Relaxed surfaces of Rb3CrSe4 (Pnma)

Miller indices refer to the conventional cell with roughly a = 9.7 Å, b = 11.2 Å, c = 9.7 Å. A slab's termination, or an adsorbate's site, needn't be the most stable one. Unless it was free, the lattice is the bulk crystal's, which may come from another functional.

A (011) slab (8 Cr, 24 Rb and 32 Se atoms, net moment 8 μB), relaxed in r2SCAN+rVV10:
64
Lattice="9.6847 0 0 0 14.7323 0 0 0 29.9802" pbc="T T F"
Se 1.51 2.311 8.081
Se 3.332 9.677 8.081
Se 4.747 3.71 9.099
Se 0.096 11.076 9.099
Rb 8.343 3.906 9.158
Rb 6.184 11.272 9.158
Rb 5.078 0.3 9.527
Rb 9.449 7.666 9.527
Cr 2.657 3.187 9.764
Cr 2.185 10.553 9.764
Rb 4.305 6.973 10.032
Rb 0.537 14.339 10.032
Se 1.625 4.995 10.615
Se 3.217 12.361 10.615
Se 7.685 1.539 11.204
Se 6.842 8.905 11.204
Se 2.774 1.669 11.428
Se 2.068 9.035 11.428
Se 8.08 5.626 12.245
Se 6.447 12.992 12.245
Rb 5.291 3.607 12.584
Rb 9.236 10.973 12.584
Cr 7.567 0.093 12.958
Cr 6.96 7.459 12.958
Rb 0.326 3.031 13.294
Rb 4.516 10.397 13.294
Se 4.851 6.885 13.588
Se 9.676 14.252 13.588
Rb 1.404 6.776 13.871
Rb 3.439 14.142 13.871
Se 6.532 1.115 14.693
Se 7.995 8.481 14.693
Se 3.152 3.119 15.287
Se 1.69 10.485 15.287
Rb 6.246 4.824 16.109
Rb 8.281 12.191 16.109
Se 0.009 4.714 16.392
Se 4.833 12.081 16.392
Rb 9.358 1.203 16.686
Rb 5.169 8.569 16.686
Cr 2.117 4.141 17.022
Cr 2.725 11.507 17.022
Rb 4.393 0.627 17.396
Rb 0.449 7.993 17.396
Se 3.237 5.974 17.736
Se 1.605 13.34 17.736
Se 6.911 2.565 18.553
Se 7.616 9.931 18.553
Se 2 2.695 18.776
Se 2.843 10.061 18.776
Se 6.468 6.605 19.365
Se 8.059 13.971 19.365
Rb 9.148 4.627 19.949
Rb 5.379 11.993 19.949
Cr 7.028 1.047 20.216
Cr 7.499 8.413 20.216
Rb 4.606 3.934 20.453
Rb 0.236 11.3 20.453
Rb 1.342 0.328 20.822
Rb 3.501 7.694 20.822
Se 4.938 0.524 20.882
Se 9.589 7.89 20.882
Se 8.174 1.923 21.899
Se 6.353 9.289 21.899

A (011) slab (8 Cr, 24 Rb and 32 Se atoms, net moment 8 μB), relaxed in r2SCAN+rVV10:
64
Lattice="9.6847 0 0 0 14.7323 0 0 0 30.523" pbc="T T F"
Se 6.924 0.22 7.843
Se 7.603 7.586 7.843
Rb 9.031 2.67 8.992
Rb 5.496 10.036 8.992
Se 6.26 4.614 9.412
Se 8.267 11.98 9.412
Cr 7.502 6.434 9.718
Cr 7.025 13.8 9.718
Rb 4.613 1.826 9.905
Rb 0.229 9.192 9.905
Se 9.584 5.818 10.358
Se 4.943 13.184 10.358
Rb 3.322 5.885 10.867
Rb 1.521 13.251 10.867
Se 7.953 0.344 11.325
Se 6.574 7.71 11.325
Se 1.657 2.084 11.605
Se 3.185 9.45 11.605
Rb 8.318 3.662 12.794
Rb 6.209 11.029 12.794
Se 4.877 3.529 12.887
Se 9.65 10.895 12.887
Cr 2.726 2.997 13.425
Cr 2.117 10.363 13.425
Rb 5.336 0.035 13.524
Rb 9.192 7.401 13.524
Rb 4.608 6.903 14.12
Rb 0.234 14.269 14.12
Se 1.724 4.897 14.165
Se 3.118 12.263 14.165
Se 2.759 1.5 15.126
Se 2.083 8.866 15.126
Se 7.602 1.676 15.397
Se 6.925 9.042 15.397
Rb 5.077 3.638 16.403
Se 7.96 5.644 16.358
Rb 9.45 11.004 16.403
Se 6.567 13.01 16.358
Rb 0.493 3.14 16.999
Rb 4.349 10.506 16.999
Cr 7.568 0.179 17.098
Cr 6.959 7.545 17.098
Se 4.808 7.013 17.636
Se 0.035 14.379 17.636
Rb 1.366 6.879 17.729
Rb 3.476 14.245 17.729
Se 6.499 1.091 18.918
Se 8.028 8.457 18.918
Se 3.11 2.831 19.198
Se 1.732 10.197 19.198
Rb 6.363 4.656 19.656
Rb 8.164 12.023 19.656
Se 0.101 4.724 20.165
Se 4.742 12.09 20.165
Rb 9.455 1.349 20.618
Rb 5.072 8.715 20.618
Cr 2.183 4.107 20.805
Cr 2.659 11.473 20.805
Se 3.424 5.928 21.111
Se 1.418 13.294 21.111
Rb 4.188 0.505 21.531
Rb 0.654 7.872 21.531
Se 2.082 2.955 22.68
Se 2.761 10.322 22.68

A (110) slab (8 Cr, 24 Rb and 32 Se atoms, net moment 8 μB), relaxed in r2SCAN+rVV10:
64
Lattice="9.6399 0 0 0 14.7617 0 0 0 30.5028" pbc="T T F"
Se 5.626 0.869 8.016
Se 3.207 9.511 8.568
Rb 3.022 13.622 9.11
Se 2.547 2.424 9.219
Rb 8.634 1.97 9.344
Se 6.807 10.235 9.333
Se 5.736 4.238 9.379
Cr 4.755 2.254 9.533
Rb 2.709 5.924 9.706
Rb 7.719 6.977 9.705
Cr 4.758 9.769 10.147
Rb 6.754 13.399 10.35
Rb 0.675 10.573 10.749
Se 4.954 7.869 11.322
Se 0.424 14.014 11.316
Se 9.042 4.335 11.525
Se 5.175 1.42 11.578
Se 4.095 11.432 11.55
Rb 2.001 2.195 12.628
Se 9.259 7.831 12.667
Rb 5.866 5.038 13.005
Se 2.506 5.546 13.104
Cr 0.252 5.696 13.142
Rb 6.76 10.078 13.393
Cr 9.442 13.411 13.466
Rb 2.823 8.926 13.643
Se 7.179 13.489 13.584
Rb 7.643 2.056 14.026
Se 0.426 11.319 14.087
Rb 3.912 13.773 14.23
Se 0.684 0.084 14.998
Se 9.121 5.023 15.169
Se 4.301 2.453 15.334
Se 5.503 7.393 15.505
Rb 8.732 8.466 16.273
Se 5.246 10.919 16.416
Rb 2.823 5.421 16.477
Se 2.359 8.749 16.919
Rb 7.643 13.313 16.86
Cr 4.622 8.827 17.036
Rb 1.941 12.16 17.11
Cr 5.072 1.781 17.36
Se 7.326 1.93 17.399
Rb 1.046 2.439 17.498
Se 4.439 14.407 17.836
Rb 6.821 5.282 17.875
Se 0.355 6.057 18.925
Se 4.222 3.142 18.978
Se 8.915 10.807 18.952
Se 5.244 8.225 19.186
Se 0.134 14.369 19.181
Rb 5.495 11.666 19.754
Rb 1.934 8.84 20.153
Cr 9.578 12.47 20.356
Rb 2.899 0.5 20.798
Rb 7.529 1.553 20.797
Cr 9.575 5.223 20.97
Se 0.916 3.239 21.123
Rb 3.815 5.507 21.159
Se 1.987 12.003 21.17
Se 7.367 5.052 21.284
Rb 7.842 8.617 21.393
Se 8.027 12.727 21.935
Se 0.806 6.608 22.487

A (001) slab (8 Cr, 24 Rb and 32 Se atoms, net moment 8 μB), relaxed in r2SCAN+rVV10:
64
Lattice="9.6847 0 0 0 11.1406 0 0 0 35.2373" pbc="T T F"
Se 6.812 2.785 7.896
Rb 4.573 0.273 8.49
Rb 4.573 5.297 8.49
Rb 8.536 8.355 9.611
Se 4.947 8.355 9.778
Se 1.727 6.446 9.938
Se 1.727 10.265 9.938
Cr 6.873 2.785 10.125
Cr 2.79 8.355 10.58
Se 7.915 0.936 10.833
Se 7.915 4.635 10.833
Se 4.738 2.785 10.952
Rb 1.24 2.785 11.099
Rb 5.232 6.017 12.42
Rb 5.232 10.694 12.42
Se 2.857 8.355 12.843
Se 7.662 8.355 12.792
Rb 0.435 6.023 13.219
Rb 0.435 10.688 13.219
Rb 6.237 2.785 14.246
Se 0.042 2.785 14.476
Se 3.198 0.91 14.794
Se 3.198 4.66 14.794
Cr 7.538 8.355 15.037
Cr 2.119 2.785 15.41
Se 6.463 6.491 15.699
Se 6.463 10.22 15.699
Se 9.64 8.355 15.885
Rb 3.403 8.355 16.134
Rb 9.235 0.466 17.154
Rb 9.235 5.104 17.154
Se 6.791 2.785 17.582
Se 1.949 2.785 17.655
Rb 4.393 0.466 18.083
Rb 4.393 5.104 18.083
Rb 8.245 8.355 19.103
Se 4.797 8.355 19.353
Se 1.62 6.491 19.539
Se 1.62 10.22 19.539
Cr 6.961 2.785 19.827
Cr 2.696 8.355 20.2
Se 8.04 0.91 20.444
Se 8.04 4.66 20.444
Se 4.885 2.785 20.761
Rb 1.394 2.785 20.991
Rb 5.278 6.023 22.018
Rb 5.278 10.688 22.018
Se 2.82 8.355 22.446
Se 7.699 8.355 22.395
Rb 0.389 6.017 22.818
Rb 0.389 10.694 22.818
Rb 6.083 2.785 24.139
Se 9.581 2.785 24.285
Se 3.073 0.936 24.404
Se 3.073 4.635 24.404
Cr 7.632 8.355 24.657
Cr 2.03 2.785 25.112
Se 6.569 6.446 25.3
Se 6.569 10.265 25.3
Se 0.104 8.355 25.459
Rb 3.694 8.355 25.626
Rb 9.416 0.273 26.747
Rb 9.416 5.297 26.747
Se 1.97 2.785 27.341

A (010) slab (4 Cr, 12 Rb and 16 Se atoms, net moment 4 μB), relaxed in r2SCAN+rVV10:
32
Lattice="9.6847 0 0 0 9.6399 0 0 0 26.1306" pbc="T T F"
Rb 4.463 6.828 8.019
Rb 9.305 7.632 8.019
Se 3.277 0.432 8.444
Se 8.119 4.388 8.444
Se 0.049 0.564 10.243
Se 4.892 4.256 10.243
Se 2.029 7.094 10.234
Se 6.872 7.365 10.234
Rb 6.259 1.101 10.279
Rb 1.416 3.719 10.279
Cr 7.001 5.087 10.253
Cr 2.159 9.373 10.253
Se 3.174 0.391 12.159
Se 8.016 4.429 12.159
Rb 4.473 6.782 12.617
Rb 9.315 7.678 12.617
Rb 0.37 1.962 13.514
Rb 5.212 2.858 13.514
Se 1.669 5.211 13.971
Se 6.511 9.249 13.971
Cr 7.526 0.267 15.878
Se 2.813 2.275 15.897
Se 7.655 2.545 15.897
Cr 2.683 4.553 15.878
Se 4.793 5.384 15.888
Rb 8.268 5.921 15.852
Rb 3.426 8.539 15.852
Se 9.635 9.076 15.888
Se 1.565 5.252 17.686
Se 6.408 9.208 17.686
Rb 0.38 2.008 18.112
Rb 5.222 2.812 18.112

A (111) slab (8 Cr, 24 Rb and 32 Se atoms, net moment 8 μB), relaxed in r2SCAN+rVV10 with the first 24 atoms held:
64
Lattice="13.6646 0 0 -6.864 13.0688 0 0 0 27.4451" pbc="T T F"
Se 11.132 2.586 11.596
Se 7.346 0.242 11.837
Se 6.559 6.659 12.029
Se -4.204 8.883 11.982
Rb 7.984 3.628 12.515
Se 1.979 8.542 12.539
Rb -1.056 10.175 12.494
Se -3.104 12.881 12.539
Rb 1.754 2.538 12.551
Rb -1.719 6.329 12.567
Se 6.363 12.811 12.652
Rb 3.824 5.652 13.671
Rb 3.104 12.123 13.774
Se 0.565 4.964 14.793
Rb 5.808 1.079 14.93
Rb 12.038 2.168 14.895
Se 10.031 4.895 14.906
Se 4.949 9.233 14.907
Rb -5.018 11.446 14.878
Rb 7.984 7.6 14.951
Se 0.369 11.116 15.416
Se -2.533 8.892 15.463
Se 6.445 4.464 15.608
Se 2.66 2.12 15.849
Rb 3.017 2.611 8.472
Se 3.049 8.479 9.018
Se 7.405 8.503 9.024
Se -1.843 13.061 8.95
Rb -1.052 4.647 9.202
Rb 5.157 5.915 9.154
Rb 0.895 11.068 9.151
Rb 8.619 2.061 9.311
Se 0.159 1.438 9.376
Se -0.465 7.991 9.835
Se 3.906 12.471 9.879
Rb -4.919 11.562 9.97
Se 9.425 5.654 10.056
Cr 1.643 7.587 10.504
Se 1.983 5.349 10.58
Cr 8.253 7.435 10.769
Cr 12.25 0.762 10.868
Cr 5.252 0.764 11.097
Se 4.993 3.047 11.13
Rb 5.13 9.705 11.465
Rb 1.797 8.07 15.98
Se 8.798 1.659 16.315
Cr 8.54 3.942 16.348
Cr 1.542 3.945 16.577
Cr -1.326 10.34 16.676
Cr 5.285 10.188 16.941
Se 4.945 12.426 16.865
Se -2.497 12.122 17.39
Rb -1.818 6.213 17.475
Se 3.022 5.304 17.566
Se 7.393 9.785 17.61
Rb 5.173 2.646 18.134
Se -0.032 3.269 18.069
Rb 1.179 0.06 18.243
Rb 6.032 6.707 18.294
Rb 1.771 11.86 18.291
Se -0.477 9.272 18.421
Se 3.878 9.296 18.427
Se 8.771 4.715 18.495
Rb 10.775 2.096 18.973

A (101) slab (8 Cr, 24 Rb and 32 Se atoms, net moment 8 μB), relaxed in r2SCAN+rVV10:
64
Lattice="11.1406 0 0 0 13.6646 0 0 0 32.8593" pbc="T T F"
Rb 8.355 10.409 8.291
Rb 8.355 5.032 9.474
Se 8.355 13.345 9.772
Se 6.475 8.425 10.163
Se 10.236 8.425 10.163
Se 6.538 2.595 11.091
Se 10.173 2.595 11.091
Cr 8.355 1.313 11.309
Cr 8.355 8.289 11.484
Rb 0.439 5.703 11.614
Rb 5.131 5.703 11.614
Rb 5.849 11.707 11.769
Rb 10.862 11.707 11.769
Se 8.355 6.263 12.589
Se 2.785 13.079 12.602
Se 2.785 3.631 12.73
Se 8.355 9.92 13.084
Se 8.355 0.358 13.354
Se 2.785 7.231 13.618
Rb 0.447 1.601 14.061
Rb 5.123 1.601 14.061
Cr 2.785 5.11 14.434
Rb 6.066 7.901 14.7
Rb 10.644 7.901 14.7
Cr 2.785 12.242 14.672
Rb 8.355 3.645 14.764
Se 0.919 11.046 14.998
Se 4.651 11.046 14.998
Se 0.893 4.812 15.619
Se 4.677 4.812 15.619
Rb 8.355 11.747 15.969
Se 2.785 0.268 16.141
Se 8.355 6.406 16.718
Rb 2.785 8.592 16.891
Se 6.464 1.862 17.24
Se 10.247 1.862 17.24
Se 6.49 9.293 17.862
Se 10.221 9.293 17.862
Rb 2.785 3.029 18.096
Cr 8.355 8.096 18.187
Rb 0.496 12.437 18.159
Rb 5.074 12.437 18.159
Cr 8.355 1.564 18.425
Rb 6.017 5.073 18.799
Rb 10.694 5.073 18.799
Se 8.355 13.107 19.241
Se 2.785 6.316 19.506
Se 2.785 10.418 19.775
Se 8.355 3.043 20.13
Se 2.785 0.411 20.27
Se 8.355 7.259 20.257
Rb 0.278 8.632 21.091
Rb 5.292 8.632 21.091
Rb 6.009 0.97 21.245
Rb 10.701 0.97 21.245
Cr 2.785 12.05 21.375
Cr 2.785 5.361 21.551
Se 0.967 4.079 21.768
Se 4.603 4.079 21.768
Se 0.905 11.913 22.696
Se 4.666 11.913 22.696
Se 2.785 6.993 23.087
Rb 2.785 1.642 23.385
Rb 2.785 9.929 24.569

A (210) slab (12 Cr, 36 Rb and 48 Se atoms, net moment 12 μB), relaxed in r2SCAN+rVV10 with the first 40 atoms held:
96
Lattice="9.6399 0 0 0 24.295 0 0 0 29.9327" pbc="T T F"
Se 0.46 10.714 12.391
Se 4.36 22.862 12.391
Rb 2.851 5.204 12.537
Rb 1.969 17.352 12.537
Rb 6.789 6.378 12.954
Rb 7.671 18.525 12.954
Se 9.18 0.867 13.101
Se 5.28 13.015 13.101
Se 5.494 3.251 13.889
Se 0.46 7.281 13.883
Se 8.965 15.398 13.889
Se 4.36 19.429 13.883
Cr 9.446 9.424 14.118
Cr 5.014 21.572 14.118
Se 7.201 9.479 14.245
Se 7.259 21.627 14.245
Rb 2.851 0.93 14.395
Rb 1.969 13.078 14.395
Rb 3.906 9.71 14.777
Rb 0.914 21.858 14.777
Rb 8.726 3.802 15.156
Rb 5.734 15.949 15.156
Rb 6.789 0.434 15.537
Rb 7.671 12.582 15.537
Se 2.381 4.033 15.687
Se 2.439 16.18 15.687
Cr 4.626 4.088 15.814
Cr 0.194 16.235 15.814
Se 5.28 6.231 16.049
Se 0.674 10.261 16.044
Se 9.18 18.378 16.049
Se 4.145 22.409 16.044
Se 0.46 0.497 16.832
Se 4.36 12.645 16.832
Rb 1.969 7.134 16.978
Rb 2.851 19.282 16.978
Rb 7.671 8.308 17.395
Rb 6.789 20.455 17.395
Se 5.28 2.798 17.542
Se 9.18 14.945 17.542
Se 3.739 8.181 8.086
Se 1.081 20.329 8.086
Rb 7.876 4.545 8.511
Rb 6.584 16.692 8.511
Se 8.794 1.311 9.45
Se 7.156 7.772 9.442
Se 5.665 13.459 9.45
Se 7.303 19.919 9.442
Cr 4.961 7.33 9.709
Cr 9.498 19.477 9.709
Se 4.733 5.111 9.771
Se 0.087 17.258 9.771
Rb 3.105 11.102 9.964
Rb 1.715 23.249 9.964
Rb 0.863 7.687 10.512
Rb 3.957 19.834 10.512
Rb 5.784 1.924 11.008
Rb 8.676 14.071 11.008
Se 2.388 2.076 11.103
Se 2.431 14.224 11.103
Rb 6.818 10.631 11.163
Rb 7.642 22.778 11.163
Cr 0.154 2.148 11.322
Cr 4.666 14.296 11.322
Se 9.16 4.308 11.62
Se 4.217 8.256 11.642
Se 5.3 16.456 11.62
Se 0.602 20.404 11.642
Se 9.037 5.256 18.29
Se 4.34 9.204 18.313
Se 5.422 17.403 18.29
Se 0.48 21.352 18.313
Cr 4.974 11.364 18.61
Cr 9.486 23.511 18.61
Rb 1.998 2.882 18.77
Se 7.208 11.436 18.829
Rb 2.822 15.029 18.77
Se 7.251 23.584 18.829
Rb 0.964 11.588 18.925
Rb 3.856 23.736 18.925
Rb 5.683 5.825 19.42
Rb 8.777 17.973 19.42
Rb 7.925 2.41 19.969
Rb 6.535 14.558 19.969
Cr 0.141 6.182 20.224
Se 9.553 8.401 20.162
Cr 4.678 18.33 20.224
Se 4.907 20.549 20.162
Se 0.845 0.053 20.483
Se 2.336 5.74 20.491
Se 3.974 12.201 20.483
Se 2.483 17.888 20.491
Rb 3.056 8.968 21.422
Rb 1.764 21.115 21.422
Se 8.559 5.331 21.847
Se 5.901 17.479 21.847

A (021) slab (12 Cr, 36 Rb and 48 Se atoms, net moment 12 μB), relaxed in r2SCAN+rVV10 with the first 64 atoms held:
96
Lattice="9.6847 0 0 0 22.267 0 0 0 34.0708" pbc="T T F"
Cr 2.707 22.107 12.309
Se 4.878 10.557 12.55
Rb 1.417 10.35 12.669
Se 3.205 6.429 12.773
Rb 9.26 14.775 12.804
Rb 4.417 14.011 13.245
Se 6.48 16.766 13.234
Se 2.845 20.163 13.433
Se 7.688 20.212 13.404
Se 1.637 1.342 13.603
Rb 9.26 4.097 13.592
Rb 4.417 3.333 14.033
Se 8.047 11.679 14.063
Rb 6.26 7.758 14.167
Se 0.036 7.551 14.286
Cr 7.55 18.268 14.527
Cr 2.135 6.8 14.721
Se 9.649 17.517 14.961
Rb 3.425 17.31 15.081
Se 1.637 13.39 15.185
Rb 5.267 21.735 15.215
Se 8.047 1.459 15.645
Rb 0.425 20.972 15.656
Se 1.997 4.856 15.844
Se 6.839 4.906 15.815
Se 3.205 8.302 16.014
Rb 5.267 11.057 16.003
Rb 0.425 10.293 16.444
Se 6.48 18.639 16.475
Rb 8.267 14.719 16.578
Se 4.806 14.512 16.698
Cr 6.977 2.962 16.939
Cr 2.707 13.76 17.132
Se 4.878 2.21 17.373
Rb 1.417 2.003 17.492
Rb 9.26 6.428 17.627
Se 3.205 20.35 17.596
Rb 4.417 5.665 18.068
Se 6.48 8.419 18.057
Se 7.688 11.866 18.227
Se 2.845 11.816 18.256
Se 1.637 15.263 18.426
Rb 9.26 18.017 18.415
Se 8.047 3.332 18.886
Rb 4.417 17.254 18.856
Rb 6.26 21.679 18.99
Se 0.036 21.472 19.109
Cr 7.55 9.922 19.35
Cr 2.135 20.72 19.544
Se 9.649 9.17 19.784
Rb 3.425 8.963 19.904
Se 1.637 5.043 20.008
Rb 5.267 13.388 20.038
Rb 0.425 12.625 20.479
Se 8.047 15.379 20.468
Se 6.839 18.826 20.638
Se 1.997 18.776 20.667
Rb 5.267 2.71 20.826
Se 3.205 22.223 20.837
Rb 0.425 1.947 21.267
Se 6.48 10.292 21.298
Rb 8.267 6.372 21.401
Se 4.806 6.165 21.521
Cr 6.977 16.882 21.762
Se 3.367 14.705 8.043
Rb 9.276 12.416 8.861
Rb 4.415 11.635 9.315
Se 0.058 15.824 9.421
Rb 6.149 16.023 9.607
Cr 2.157 15.098 9.885
Se 1.587 21.745 10.429
Se 8.098 9.754 10.888
Se 6.854 13.199 10.939
Se 1.99 13.119 11.017
Se 3.191 16.574 11.275
Rb 5.166 19.437 11.271
Rb 0.509 18.614 11.535
Se 4.803 0.575 11.884
Rb 8.398 0.686 11.936
Cr 6.989 11.251 12.117
Cr 2.696 5.47 21.954
Rb 1.287 16.036 22.135
Se 4.882 16.147 22.186
Rb 9.176 20.375 22.535
Se 6.494 0.148 22.796
Rb 4.519 19.551 22.8
Se 2.83 3.522 23.132
Se 7.694 3.602 23.054
Se 1.587 6.967 23.183
Se 8.098 17.243 23.642
Cr 7.527 1.624 24.186
Rb 3.536 0.699 24.463
Se 9.626 0.898 24.65
Rb 5.27 5.086 24.755
Rb 0.408 4.305 25.21
Se 6.317 2.016 26.028

A (120) slab (12 Cr, 36 Rb and 48 Se atoms, net moment 12 μB), relaxed in r2SCAN+rVV10 with the first 54 atoms held:
96
Lattice="9.6399 0 0 0 22.3447 0 0 0 32.849" pbc="T T F"
Rb 7.671 17.386 12.621
Se 4.145 0.001 12.785
Se 5.494 11.235 12.821
Se 5.28 14.916 12.779
Se 4.36 18.665 12.828
Rb 1.969 16.195 12.986
Rb 7.671 5.759 13.409
Rb 8.726 12.433 13.51
Se 9.18 8.852 13.609
Se 2.381 12.935 13.799
Cr 4.626 13.055 13.868
Cr 9.446 2.378 14.153
Se 7.201 2.498 14.222
Se 4.36 6.582 14.411
Rb 3.906 3.001 14.511
Rb 2.851 9.674 14.611
Rb 6.789 21.583 15.035
Se 0.46 0.518 15.242
Se 0.674 4.198 15.199
Se 8.965 15.433 15.235
Se 9.18 19.113 15.193
Rb 2.851 20.393 15.4
Rb 6.789 9.957 15.824
Rb 5.734 16.63 15.924
Se 5.28 13.049 16.024
Se 2.439 17.133 16.213
Cr 0.194 17.252 16.282
Cr 5.014 6.576 16.567
Se 7.259 6.696 16.636
Se 0.46 10.779 16.825
Rb 0.914 7.198 16.925
Rb 1.969 13.872 17.025
Rb 7.671 3.436 17.449
Se 5.28 0.966 17.607
Se 4.145 8.396 17.614
Se 5.494 19.63 17.65
Se 4.36 4.715 17.656
Rb 1.969 2.245 17.814
Rb 7.671 14.155 18.238
Rb 8.726 20.828 18.338
Se 9.18 17.247 18.438
Se 2.381 21.33 18.627
Cr 4.626 21.45 18.696
Cr 9.446 10.774 18.981
Se 7.201 10.893 19.05
Se 4.36 14.977 19.24
Rb 3.906 11.396 19.339
Rb 2.851 18.069 19.44
Rb 6.789 7.633 19.863
Se 9.18 5.164 20.021
Se 0.674 12.593 20.028
Se 8.965 1.483 20.064
Se 0.46 8.913 20.07
Rb 2.851 6.443 20.229
Se 5.513 2.896 8.07
Se 5.384 6.539 8.229
Rb 2.092 7.782 8.218
Se 2.35 4.55 8.852
Rb 8.443 4.401 8.955
Cr 4.588 4.656 9.08
Se 3.904 20.443 9.717
Rb 2.965 1.378 9.85
Se 9.051 7.232 10.345
Se 9.304 10.914 10.472
Rb 2.972 12.039 10.631
Rb 6.772 1.533 11.048
Se 5.137 4.553 11.271
Rb 5.89 8.204 11.28
Se 2.555 8.824 11.363
Cr 0.279 9.007 11.467
Se 7.147 20.569 11.498
Cr 4.89 20.503 11.682
Se 0.414 2.371 11.922
Rb 1.921 5.537 12.181
Rb 0.83 21.22 12.276
Rb 5.65 2.608 20.573
Rb 6.741 18.292 20.668
Se 5.234 21.457 20.927
Cr 0.07 3.325 21.167
Se 2.327 3.259 21.351
Cr 5.098 14.821 21.382
Se 7.375 15.005 21.486
Rb 1.07 15.625 21.569
Se 0.317 19.275 21.578
Rb 1.952 22.296 21.801
Rb 7.792 11.789 22.218
Se 4.484 12.915 22.377
Se 4.231 16.597 22.504
Rb 7.785 0.106 22.999
Se 8.724 3.386 23.132
Cr 9.408 19.173 23.769
Rb 3.623 19.428 23.894
Se 7.17 19.279 23.997
Rb 6.912 16.047 24.631
Se 0.564 17.289 24.62
Se 0.693 20.932 24.779
